Relaxed surfaces of LiTi2Ag3O6 (C2/m)

Miller indices refer to the conventional cell with roughly a = 5.2 Å, b = 9.0 Å, c = 6.5 Å, beta = 105.5°. A slab's termination, or an adsorbate's site, needn't be the most stable one. Unless it was free, the lattice is the bulk crystal's, which may come from another functional.

A (100) slab with CO added as an adsorbate (12 Ag, 1 C, 4 Li, 25 O and 8 Ti atoms), relaxed in r2SCAN with the first 24 atoms held:
50
Lattice="6.4537 0 0 0 9.0066 0 0 0 23.4858" pbc="T T F"
O 1.948 2.833 6.094
O 1.948 6.173 6.094
O 6.31 0 6.377
O 2.246 0 6.644
Ag 4.287 0 6.638
Ag 3.942 2.918 6.704
Li 1.043 4.503 6.686
Ag 3.942 6.089 6.704
Ti 1.046 1.496 6.852
Ti 1.046 7.51 6.852
O 5.95 2.737 7.309
O 5.95 6.27 7.309
O 1.255 1.573 8.711
O 1.255 7.434 8.711
O 1.109 4.503 8.767
Ti 6.341 2.983 9.155
Ag 3.137 4.503 9.167
Ti 6.341 6.024 9.155
Ag 3.274 1.474 9.276
Ag 3.274 7.533 9.276
Li 0.116 0 9.474
O 5.184 4.503 9.567
O 5.252 1.569 9.894
O 5.252 7.438 9.894
O 0.516 2.928 11.076
O 0.512 6.069 11.09
O 0.581 8.998 11.384
Li 5.693 4.509 11.544
Ag 2.486 5.973 11.741
Ti 5.862 1.5 11.786
Ag 2.482 2.994 11.798
Ti 5.89 7.494 11.815
Ag 2.616 0.023 11.902
O 4.668 8.997 12.231
O 4.508 6.076 12.308
O 4.516 2.922 12.379
O 6.364 1.736 13.578
O 6.32 7.274 13.669
Ti 4.818 6.023 14.136
Ti 5.043 3.067 14.159
O 6.197 4.518 14.293
Ag 1.891 7.481 14.339
Li 5.005 8.903 14.304
Ag 1.776 4.428 14.385
Ag 1.675 1.429 14.638
O 3.8 4.43 14.593
O 3.928 7.337 14.893
O 4.464 1.656 15.331
C 3.271 1.37 15.919
O 3.17 1.136 17.086

A (100) slab with CO added as an adsorbate (12 Ag, 1 C, 4 Li, 25 O and 8 Ti atoms), relaxed in r2SCAN with the first 24 atoms held:
50
Lattice="6.4537 0 0 0 9.0066 0 0 0 23.4858" pbc="T T F"
O 1.948 2.833 6.094
O 1.948 6.173 6.094
O 6.31 0 6.377
O 2.246 0 6.644
Ag 4.287 0 6.638
Ag 3.942 2.918 6.704
Li 1.043 4.503 6.686
Ag 3.942 6.089 6.704
Ti 1.046 1.496 6.852
Ti 1.046 7.51 6.852
O 5.95 2.737 7.309
O 5.95 6.27 7.309
O 1.255 1.573 8.711
O 1.255 7.434 8.711
O 1.109 4.503 8.767
Ti 6.341 2.983 9.155
Ag 3.137 4.503 9.167
Ti 6.341 6.024 9.155
Ag 3.274 1.474 9.276
Ag 3.274 7.533 9.276
Li 0.116 0 9.474
O 5.184 4.503 9.567
O 5.252 1.569 9.894
O 5.252 7.438 9.894
O 0.497 2.937 11.091
O 0.497 6.07 11.091
O 0.569 -0.001 11.422
Li 5.629 4.503 11.511
Ag 2.469 3.023 11.724
Ag 2.469 5.981 11.722
Ag 2.615 0 11.826
Ti 5.862 1.523 11.83
Ti 5.861 7.483 11.831
O 4.643 0 12.229
O 4.488 2.925 12.279
O 4.488 6.079 12.278
O 6.272 1.787 13.661
O 6.267 7.223 13.665
Ti 4.723 3.007 14.136
Ti 4.719 5.997 14.136
Ag 1.482 4.499 14.348
Ag 1.821 7.422 14.339
Li 4.748 9.003 14.297
Ag 1.825 1.574 14.35
O 3.519 4.502 14.36
O 5.914 4.504 14.604
O 3.855 1.668 14.925
O 3.847 7.336 14.921
C 1.527 0.012 16.301
O 1.998 0.004 17.328

A (100) slab (12 Ag, 4 Li, 24 O and 8 Ti atoms), relaxed in r2SCAN with the first 24 atoms held:
48
Lattice="6.4537 0 0 0 9.0066 0 0 0 23.4858" pbc="T T F"
O 1.948 2.833 6.094
O 1.948 6.173 6.094
O 6.31 0 6.377
O 2.246 0 6.644
Ag 4.287 0 6.638
Ag 3.942 2.918 6.704
Li 1.043 4.503 6.686
Ag 3.942 6.089 6.704
Ti 1.046 1.496 6.852
Ti 1.046 7.51 6.852
O 5.95 2.737 7.309
O 5.95 6.27 7.309
O 1.255 1.573 8.711
O 1.255 7.434 8.711
O 1.109 4.503 8.767
Ti 6.341 2.983 9.155
Ag 3.137 4.503 9.167
Ti 6.341 6.024 9.155
Ag 3.274 1.474 9.276
Ag 3.274 7.533 9.276
Li 0.116 0 9.474
O 5.184 4.503 9.567
O 5.252 1.569 9.894
O 5.252 7.438 9.894
O 0.499 2.933 11.091
O 0.495 6.071 11.093
O 0.564 9.004 11.42
Li 5.628 4.504 11.512
Ag 2.476 3.025 11.707
Ag 2.473 5.974 11.706
Ti 5.862 1.522 11.832
Ti 5.86 7.486 11.831
Ag 2.612 9.005 11.819
O 4.64 9.006 12.222
O 4.493 2.931 12.276
O 4.491 6.075 12.276
O 6.256 1.77 13.672
O 6.249 7.239 13.681
Ti 4.699 3.007 14.135
Ti 4.7 5.999 14.134
Ag 1.81 1.582 14.278
Ag 1.458 4.498 14.346
O 3.499 4.502 14.344
Ag 1.803 7.415 14.281
Li 4.7 8.997 14.299
O 5.889 4.501 14.611
O 3.804 1.666 14.894
O 3.795 7.334 14.894

A (100) slab (12 Ag, 4 Li, 24 O and 8 Ti atoms), relaxed in HSE06+D4 with the first 24 atoms held:
48
Lattice="6.4537 0 0 0 9.0066 0 0 0 23.4858" pbc="T T F"
O 1.948 2.833 6.094
O 1.948 6.173 6.094
O 6.31 0 6.377
O 2.246 0 6.644
Ag 4.287 0 6.638
Ag 3.942 2.918 6.704
Li 1.043 4.503 6.686
Ag 3.942 6.089 6.704
Ti 1.046 1.496 6.852
Ti 1.046 7.51 6.852
O 5.95 2.737 7.309
O 5.95 6.27 7.309
O 1.255 1.573 8.711
O 1.255 7.434 8.711
O 1.109 4.503 8.767
Ti 6.341 2.983 9.155
Ag 3.137 4.503 9.167
Ti 6.341 6.024 9.155
Ag 3.274 1.474 9.276
Ag 3.274 7.533 9.276
Li 0.116 0 9.474
O 5.184 4.503 9.567
O 5.252 1.569 9.894
O 5.252 7.438 9.894
O 0.473 2.926 11.076
O 0.473 6.081 11.076
O 0.537 0 11.422
Li 5.604 4.503 11.48
Ag 2.444 3.025 11.686
Ag 2.444 5.982 11.686
Ag 2.587 0 11.803
Ti 5.832 1.517 11.805
Ti 5.832 7.49 11.805
O 4.619 0 12.184
O 4.464 2.92 12.229
O 4.464 6.087 12.229
O 6.205 1.792 13.635
O 6.205 7.214 13.635
Ti 4.651 3.013 14.073
Ti 4.651 5.993 14.073
O 3.441 4.503 14.242
Li 4.598 0 14.256
Ag 1.738 1.59 14.289
Ag 1.396 4.503 14.325
Ag 1.738 7.417 14.289
O 5.819 4.503 14.56
O 3.753 1.686 14.826
O 3.753 7.321 14.826

A (100) slab with CO added as an adsorbate (12 Ag, 1 C, 4 Li, 25 O and 8 Ti atoms), relaxed in HSE06+D4 with the first 24 atoms held:
50
Lattice="6.4537 0 0 0 9.0066 0 0 0 23.4858" pbc="T T F"
O 1.948 2.833 6.094
O 1.948 6.173 6.094
O 6.31 0 6.377
O 2.246 0 6.644
Ag 4.287 0 6.638
Ag 3.942 2.918 6.704
Li 1.043 4.503 6.686
Ag 3.942 6.089 6.704
Ti 1.046 1.496 6.852
Ti 1.046 7.51 6.852
O 5.95 2.737 7.309
O 5.95 6.27 7.309
O 1.255 1.573 8.711
O 1.255 7.434 8.711
O 1.109 4.503 8.767
Ti 6.341 2.983 9.155
Ag 3.137 4.503 9.167
Ti 6.341 6.024 9.155
Ag 3.274 1.474 9.276
Ag 3.274 7.533 9.276
Li 0.116 0 9.474
O 5.184 4.503 9.567
O 5.252 1.569 9.894
O 5.252 7.438 9.894
O 0.491 2.923 11.057
O 0.485 6.077 11.076
O 0.552 8.995 11.39
Li 5.667 4.509 11.506
Ag 2.453 5.978 11.72
Ti 5.838 1.497 11.765
Ag 2.45 2.991 11.77
Ti 5.857 7.496 11.791
Ag 2.591 0.018 11.888
O 4.646 8.999 12.201
O 4.483 2.903 12.325
O 4.477 6.083 12.26
O 6.322 1.775 13.535
O 6.257 7.257 13.633
Ti 4.964 3.065 14.102
Ti 4.764 6.009 14.079
O 6.105 4.512 14.292
Li 4.902 8.87 14.254
Ag 1.684 4.426 14.382
Ag 1.809 7.48 14.365
O 3.716 4.421 14.472
Ag 1.568 1.435 14.659
O 3.865 7.296 14.836
O 4.372 1.642 15.212
C 3.212 1.368 15.875
O 3.203 1.157 17.046
